Computed properties of ErAu5 (F-43m)

This crystal was built from YAu5 (F-43m; itself a constructed crystal) by replacing Y by Er.

Our DFT code relaxed the cell in PBEsol, with our DFT code's soft PAW datasets, plane waves to 420 eV, Gaussian smearing of 0.1 eV. A copy was also relaxed with the hybrid HSEsol (our DFT code) and the machine-learned potential SevenNet-0.

Computing times, on virtual CPUs of a shared AMD EPYC server
Method | k-points | One run
PBEsol (our DFT code) | 9×9×9 | 2.2 min on 1 CPU
r2SCAN (our DFT code) | 9×9×9 | 1.8 min on 2 CPUs
MS1 (VASP) | 9×9×9 | not given
HSEsol (our DFT code) | 7×7×7 | 5.2 min on 12 CPUs
SevenNet-0 | n/a | under 1 s on 1 CPU
One run is the wall time to compute the 6-atom cell from scratch, at fixed geometry with those k-points, plus any analysis of its bands, orbitals and charges, which differs between methods.

A machine-learned potential finds that this structure, once disturbed, distorts and gains at least 12 meV per atom. PBEsol: Without U the 4f levels lie too near the Fermi level. HSEsol: An open 4f shell can settle in one of several states, which need not be the lowest. HSEsol tends to make a metal's bands too wide and its moments too large, so a GGA is often nearer to measurement. HSEsol is HSE06's screened hybrid on PBEsol in place of PBE. Bulk ErAu5 was computed with parallel spins. At its relaxed geometry under PBEsol, the lower of two antiparallel starts ends within 15 meV per magnetic atom, so the true order is left open.

data_ErAu5
_symmetry_space_group_name_H-M 'F-43m'
_symmetry_Int_Tables_number 216
_cell_length_a 7.702
_cell_length_b 7.702
_cell_length_c 7.702
_cell_angle_alpha 90
_cell_angle_beta 90
_cell_angle_gamma 90
loop_
_atom_site_label
_atom_site_fract_x
_atom_site_fract_y
_atom_site_fract_z
Er1 0 0 0
Au1 0.25 0.25 0.25
Au2 0.1247 0.1247 0.6247

At 0 K, SevenNet-0 finds it unstable, with imaginary vibration at the zone centre (down to 43i cm⁻¹).

Formation energy (eV/atom): PBEsol gives −0.454, SevenNet-0 gives −0.429
Spin moment per atom (μB): PBEsol gives 0.41, HSEsol gives 0.53
Volume per atom (Å³): PBEsol gives 19.04, SevenNet-0 gives 19.89
Bulk modulus (GPa): SevenNet-0 gives 114

It has no band gap in PBEsol, and the states at the Fermi level are mainly Er f. It has none in HSEsol either. MS1 in the program VASP disagrees on the formation energy, giving −0.577 eV/atom.